Relaxed structures from a DFT study of an In dangling bond (backed by two P and one O) near the interface of Al2O3 on In-terminated InP(001)

They can include metastable forms and reference structures, such as a clean host or a free molecule. Learned potentials proposed many of the starting structures, and made any amorphous part.

A periodic cell (Al116H3In112O196P96, net moment 1 μB), relaxed in HSE06:
523
Lattice="11.8136 11.8136 0 -11.8136 11.8136 0 0.3338 0.4991 31.6408" pbc="T T T"
In -5.384 5.711 0.012
In -5.383 17.526 0.013
O -3.946 10.818 0.103
O 7.868 10.818 0.103
In -11.301 11.946 0.074
In 0.512 11.946 0.074
In -2.835 3.063 0.153
In 2.744 3.324 0.235
In -0.323 6.309 0.172
In -2.835 14.876 0.152
In 2.745 15.136 0.234
In -0.323 18.124 0.172
In -5.743 11.84 0.435
In 6.071 11.84 0.434
In -2.897 9.221 0.898
In 8.917 9.222 0.899
In -8.879 9.092 0.981
In 2.934 9.093 0.982
P 4.518 4.747 1.569
P 4.518 16.56 1.568
P -1.526 4.65 1.7
P -4.397 13.583 1.705
P 7.417 13.583 1.706
P -1.526 16.464 1.699
P 1.544 1.713 1.821
P 1.361 7.421 1.845
P -4.496 7.479 1.776
P 7.318 7.479 1.776
P 1.543 13.526 1.822
P 1.362 19.234 1.846
P -1.18 10.767 1.861
P 10.634 10.767 1.861
P -7.266 10.631 2.043
P 4.547 10.631 2.043
In -5.911 15.081 3.15
In 0.01 3.198 3.186
In 3.062 6.078 3.221
In -2.846 12.117 3.207
In 8.969 12.116 3.208
In 0.008 15.012 3.186
In 5.902 15.081 3.15
In 3.062 17.891 3.222
In -2.963 6.092 3.26
In 0.044 9.112 3.318
In -2.962 17.905 3.26
In 0.045 20.925 3.318
In -5.835 8.988 3.367
In 5.978 8.987 3.366
In -8.838 12.144 3.383
In 2.975 12.144 3.383
P -1.443 1.775 4.748
P -4.43 4.641 4.742
P 1.543 4.626 4.687
P -1.452 7.585 4.72
P -4.315 10.571 4.688
P 7.499 10.57 4.688
P -7.277 13.592 4.746
P -1.444 13.589 4.748
P 4.536 13.592 4.746
P 1.542 16.439 4.687
P -4.43 16.453 4.742
P -1.451 19.398 4.72
P -7.39 7.587 4.785
P 4.424 7.586 4.784
P -10.262 10.564 4.793
P 1.55 10.564 4.793
In 0.033 0.256 6.195
In -2.926 3.205 6.228
In 3.005 3.195 6.217
In -5.867 6.128 6.229
In 0.074 6.128 6.168
In 5.946 6.128 6.229
In -2.887 9.092 6.204
In 8.926 9.091 6.203
In -5.814 12.043 6.173
In 5.999 12.042 6.172
In 0.03 12.069 6.194
In -2.927 15.018 6.23
In 3.003 15.008 6.216
In 0.074 17.941 6.169
In -8.808 9.103 6.27
In 3.005 9.102 6.269
P 1.529 1.712 7.682
P -1.415 4.677 7.674
P 4.471 4.662 7.705
P -4.383 7.629 7.679
P 1.515 7.606 7.694
P 7.432 7.628 7.678
P -7.301 10.591 7.687
P -1.425 10.575 7.681
P 4.511 10.59 7.685
P 10.39 10.575 7.679
P -4.376 13.515 7.7
P 1.526 13.526 7.682
P 7.438 13.514 7.696
P -1.417 16.491 7.675
P 4.47 16.476 7.704
P 1.515 19.42 7.694
In -2.888 6.159 9.144
In -2.889 17.973 9.147
In 0.052 3.192 9.155
In 3.002 6.141 9.167
In -5.849 9.102 9.169
In 0.04 9.095 9.156
In 5.963 9.099 9.166
In -2.892 12.043 9.17
In 8.922 12.043 9.165
In -8.802 12.055 9.157
In 3.008 12.053 9.154
In -5.853 15.002 9.165
In 0.048 15.004 9.155
In 5.959 15.001 9.16
In 3.001 17.955 9.166
In 0.04 20.91 9.156
P -1.411 1.706 10.639
P -4.366 4.681 10.618
P 1.511 4.685 10.639
P -7.318 7.601 10.637
P -1.418 7.615 10.647
P 4.496 7.6 10.638
P -10.302 10.583 10.625
P -4.369 10.569 10.648
P 1.51 10.581 10.625
P 7.445 10.568 10.641
P -7.335 13.536 10.64
P -1.412 13.52 10.644
P 4.476 13.535 10.634
P -4.365 16.496 10.624
P 1.508 16.499 10.636
P -1.418 19.43 10.647
In -2.88 3.215 12.084
In 2.994 3.212 12.092
In -5.823 6.144 12.129
In 0.049 6.144 12.147
In 5.99 6.146 12.136
In -2.902 9.078 12.115
In 2.969 9.064 12.057
In 8.911 9.082 12.113
In 0.048 12.041 12.147
In 11.863 12.045 12.145
In -5.826 12.083 12.104
In 5.983 12.078 12.093
In -2.878 15.03 12.091
In 2.989 15.022 12.085
In 0.049 17.96 12.147
In 2.971 20.881 12.057
P -7.348 10.548 13.469
P 4.464 10.547 13.466
P 1.504 1.779 13.584
P -1.416 4.647 13.622
P 4.494 4.653 13.583
P -4.319 7.582 13.634
P 1.52 7.64 13.62
P 7.495 7.591 13.635
P -1.461 10.554 13.609
P 10.353 10.558 13.606
P -4.348 13.585 13.571
P 1.506 13.591 13.582
P 7.46 13.58 13.556
P -1.414 16.466 13.627
P 4.486 16.467 13.571
P 1.52 19.458 13.619
In -8.775 12.065 14.906
In 3.033 12.058 14.906
In 3.005 6.114 15.037
In -5.827 9.166 14.952
In 5.984 9.171 14.956
In 3.007 17.931 15.033
In -0.044 9.037 15.109
In -2.898 12.106 15.064
In 8.908 12.105 15.052
In -5.848 15.003 15.087
In 5.944 14.989 15.06
In -0.039 20.86 15.108
In 0.027 3.196 15.16
In -2.857 6.077 15.163
In 0.031 15.009 15.158
In -2.852 17.904 15.165
P 4.602 7.589 16.429
P 1.408 10.743 16.372
P -7.167 13.287 16.448
P 4.644 13.282 16.444
P 4.603 19.401 16.43
P 1.411 22.567 16.373
P -4.544 10.762 16.454
P 7.269 10.771 16.457
P 1.564 4.694 16.585
P -1.4 13.472 16.644
P 10.394 13.467 16.635
P 7.425 16.391 16.626
P 1.571 16.506 16.579
P -1.318 7.452 16.726
P -4.358 16.419 16.658
P -1.314 19.279 16.725
In 2.954 9.109 17.438
In 2.956 20.928 17.438
In -3.014 9.105 17.526
In 8.804 9.117 17.528
In -8.776 14.738 17.652
In 3.039 14.735 17.651
In -5.509 6.425 17.956
In 6.304 6.444 17.959
In 0.304 0.447 18.167
In 0.309 12.253 18.165
In 8.817 14.786 18.151
In -2.981 14.771 18.252
O 1.482 7.942 18.36
In 0.489 17.971 18.443
O 1.484 19.761 18.357
In 0.475 6.155 18.455
In -5.799 12.127 18.457
In 6.034 12.153 18.458
O -4.535 8.097 18.587
O 7.285 8.111 18.592
O 1.489 2.031 18.774
O 1.49 13.842 18.773
O 7.75 13.21 19.144
O -4.08 13.142 19.152
O -7.407 15.113 19.16
O 4.407 15.117 19.157
H -2.236 4.031 19.284
O -9.138 10.122 19.303
O 2.681 10.121 19.302
O -3.198 10.201 19.349
O 8.614 10.224 19.347
O 3.334 5.965 19.677
Al 1.305 8.987 19.748
O 3.319 17.776 19.677
Al 1.301 20.802 19.746
O -6.197 10.231 19.808
O 5.627 10.25 19.807
O -7.519 12.471 19.761
O 4.302 12.48 19.753
O 0.659 4.585 19.905
Al -4.692 9.274 19.912
Al 7.127 9.289 19.915
O 0.629 16.394 19.895
Al 4.557 4.804 20.002
O -0.395 9.339 20.009
Al 4.548 16.619 20.004
O -5.787 17.63 19.955
O 6.018 17.629 19.954
O -0.398 21.156 20.007
O -0.318 11.785 20.077
O 11.498 11.789 20.079
Al 1.09 2.91 20.238
Al 1.083 14.723 20.232
Al -1.735 10.635 20.323
Al 10.079 10.644 20.324
Al -7.857 10.823 20.326
Al 3.962 10.831 20.32
O -0.121 6.929 20.62
O -0.123 18.747 20.615
Al -7.469 14.024 20.745
Al 4.345 14.031 20.744
O -0.434 2.456 21.009
Al -3.895 13.202 20.956
Al 7.926 13.222 20.957
O -0.446 14.268 20.998
O 2.238 8.308 21.1
O -5.599 13.975 21.125
O 6.214 13.982 21.124
O 2.234 20.124 21.1
O 2.561 2.916 21.229
Al 3.038 6.78 21.15
O 2.552 14.735 21.223
Al 3.031 18.595 21.151
O -2.325 12.241 21.336
O 9.49 12.249 21.333
Al 0.392 5.48 21.392
O -4.694 8.21 21.377
O 7.119 8.217 21.376
Al 0.384 17.295 21.385
Al -5.661 6.695 21.529
Al 6.156 6.699 21.529
Al -0.875 8.322 21.499
Al -0.877 20.138 21.495
O -2.278 9.521 21.6
O -7.097 15.81 21.587
O 4.706 15.81 21.588
O -2.282 21.336 21.594
O -3.31 14.864 21.654
O 8.496 14.859 21.696
Al -0.48 12.593 21.788
Al 11.336 12.598 21.792
O -8.667 10.631 21.986
O 3.148 10.633 21.98
Al -1.593 3.239 22.135
O 2.057 5.625 22.135
O 4.496 6.883 22.135
O -4.548 11.943 22.15
O 7.266 11.95 22.141
Al -1.594 15.05 22.136
Al -5.168 15.473 22.115
Al 6.655 15.47 22.124
O 2.047 17.437 22.129
O 4.491 18.695 22.134
O -7.575 12.966 22.346
O 4.237 12.967 22.339
O -0.939 4.872 22.402
O -0.946 16.686 22.395
O -10.611 12.702 22.548
O 1.201 12.705 22.542
O -4.937 17.237 22.541
O 6.872 17.237 22.545
Al 3.017 4.057 22.593
O -1.987 7.369 22.631
Al 2.127 9.239 22.622
Al 3.013 15.872 22.59
O -1.989 19.184 22.628
Al 2.123 21.052 22.624
Al -3.379 8.549 22.674
Al 8.433 8.551 22.672
O 0.31 9.032 22.683
O 0.306 20.847 22.681
Al -5.9 12.871 22.815
Al 5.912 12.871 22.811
Al -2.897 11.503 23.01
Al 8.913 11.508 23.007
Al -8.998 12.117 22.997
Al 2.814 12.117 22.991
O -1.001 11.444 23.197
O 10.809 11.444 23.194
O -0.886 14.099 23.449
O -0.886 2.285 23.452
O -5.345 14.473 23.563
O 6.454 14.472 23.57
Al -1.621 17.822 23.649
Al -1.62 6.007 23.652
O 1.566 3.704 23.767
O 2.851 8.085 23.781
O -3.31 9.964 23.85
O 8.501 9.966 23.847
O 1.564 15.517 23.767
O 2.847 19.897 23.781
O 4.101 4.73 23.87
O 4.096 16.546 23.871
Al 0.982 2.02 23.955
Al 3.776 6.544 23.972
O -4.249 7.694 24.021
O 7.565 7.693 24.019
Al -0.079 10.203 23.973
Al 0.983 13.833 23.953
Al 3.776 18.359 23.975
Al -0.082 22.018 23.972
Al -4.643 6.005 24.244
O 1.751 10.313 24.227
O -3.034 12.91 24.157
O 8.776 12.909 24.16
Al -4.641 17.816 24.241
O 1.748 22.125 24.228
O -2.941 5.185 24.449
O -2.94 16.996 24.447
O -9.072 13.02 24.546
O 2.741 13.02 24.541
O -0.148 6.34 24.6
O -5.714 12.241 24.59
O 6.098 12.235 24.586
O -0.149 18.154 24.597
Al -4.535 13.539 24.795
Al 7.274 13.537 24.796
Al 1.132 5.086 24.867
O 5.27 6.83 24.862
Al 1.132 16.901 24.866
O 5.27 18.649 24.861
Al -1.583 13.452 25.112
Al 10.229 13.453 25.112
Al 2.362 8.953 25.243
Al 2.36 20.767 25.243
Al -3.679 8.949 25.286
Al 8.135 8.949 25.284
O 0.2 1.422 25.417
O 2.567 5.935 25.382
O -0.854 9.558 25.413
O 0.201 13.235 25.415
Al -6.832 16.365 25.392
Al 4.98 16.357 25.388
O -5.091 16.565 25.414
O 6.72 16.565 25.413
O 2.565 17.752 25.383
O -0.856 21.371 25.412
O -5.49 9.567 25.591
O 6.323 9.564 25.59
O -2.408 7.584 25.755
O -2.409 19.396 25.753
Al -3.361 4.128 25.906
Al -0.492 7.755 25.873
Al -3.359 15.942 25.906
Al -0.492 19.569 25.872
O -1.66 3.321 25.987
O -1.658 15.135 25.985
Al -6.441 8.161 26.052
Al 5.373 8.158 26.052
Al -5.77 11.244 26.065
Al 6.042 11.241 26.062
Al -8.167 13.204 26.063
Al 3.645 13.2 26.061
O -7.256 14.775 26.133
O 4.557 14.771 26.131
O -4.038 14.305 26.238
O 7.773 14.305 26.238
O 1.207 8.305 26.376
O 3.693 8.741 26.356
O 1.206 20.118 26.376
O 3.692 20.555 26.355
O 0.994 4.278 26.453
O -2.125 12.28 26.501
O 9.688 12.28 26.501
O 0.995 16.092 26.453
O -7.279 11.82 26.749
O 4.533 11.817 26.746
O -3.255 9.721 26.889
O 8.558 9.72 26.887
Al -1.579 10.517 26.883
Al 10.234 10.518 26.883
Al 0.712 0.975 27
O 4.459 5.321 27.013
Al 0.711 12.788 26.999
O 4.459 17.132 27.009
Al 2.578 5.082 27.141
Al 2.578 16.896 27.14
Al -0.442 3.59 27.247
O -0.755 6.536 27.205
Al -2.519 6.644 27.239
O -5.286 7.454 27.248
O 6.527 7.454 27.25
O 0.213 11.175 27.242
Al -0.442 15.405 27.246
O -0.755 18.349 27.204
Al -2.519 18.458 27.238
O 0.213 22.988 27.242
O -9.462 13.246 27.309
O 2.352 13.245 27.307
O -3.211 5.053 27.443
O -4.914 12.088 27.417
O 6.899 12.086 27.414
O -3.209 16.866 27.442
Al -3.427 13.108 27.598
Al 8.385 13.107 27.597
Al 2.566 8.082 27.742
Al 2.566 19.896 27.742
Al -7.042 15.457 27.892
Al 4.771 15.456 27.89
O -0.308 13.81 28.05
O -0.308 1.996 28.051
O 1.897 6.423 28.107
O 1.897 18.236 28.107
Al -4.174 8.862 28.25
Al 7.639 8.862 28.249
Al 5.52 6.325 28.266
Al 5.52 18.138 28.263
O 3.032 3.79 28.364
O -1.024 9.428 28.419
O 3.033 15.603 28.363
O -1.024 21.242 28.419
O 4.126 7.547 28.535
Al -6.458 12.178 28.537
Al 5.356 12.176 28.535
O 4.127 19.359 28.533
Al 0.245 6.133 28.561
O -5.735 9.679 28.638
O 6.078 9.68 28.637
O -6.963 13.892 28.631
O 4.85 13.891 28.629
O -5.692 16.441 28.641
O 6.12 16.44 28.64
Al 0.245 17.947 28.561
O -2.995 7.477 28.661
O -2.995 19.291 28.66
O -0.164 4.43 28.824
O 1.976 9.527 28.846
Al 0.385 10.37 28.772
O -3.291 14.501 28.754
O 8.521 14.5 28.753
O -0.164 16.244 28.823
O 1.975 21.341 28.846
Al 0.384 22.183 28.773
Al -8.782 13.737 28.938
Al 3.032 13.736 28.936
Al -3.967 16.074 28.913
Al 7.845 16.073 28.913
O -2.628 12.143 29.052
O 9.185 12.142 29.052
O -8.151 11.947 29.334
O 3.662 11.947 29.332
Al -1.17 13.039 29.425
Al 10.642 13.038 29.425
Al -6.663 8.549 29.563
Al 5.151 8.551 29.564
Al -1.82 8.403 29.673
O 8.464 9.55 29.75
Al -1.821 20.217 29.672
O -0.353 7.111 29.816
O -3.348 9.551 29.75
O -0.354 18.925 29.816
O -5.736 7.08 29.94
O 6.078 7.082 29.942
O -0.038 11.713 29.904
O -0.039 23.525 29.905
Al -8.811 10.503 29.959
Al 3.003 10.503 29.959
Al -3.8 11.21 29.985
Al 8.013 11.209 29.985
O -5.395 12.036 30.027
O 6.419 12.036 30.025
O 1.711 2.148 30.145
O 1.712 13.962 30.144
Al 0.548 3.493 30.179
Al 0.55 15.307 30.179
O -3.727 4.828 30.628
O -3.726 16.643 30.628
O -0.932 2.495 30.726
O -7.668 9.369 30.703
O 4.147 9.37 30.704
O -0.93 14.309 30.726
H -7.563 14.868 30.846
H 4.253 14.86 30.851
O 1.264 4.733 31.206
O 1.266 16.546 31.205
O -1.459 8.441 31.426
O -9.709 10.839 31.424
O 2.104 10.839 31.424
O -1.459 20.255 31.425
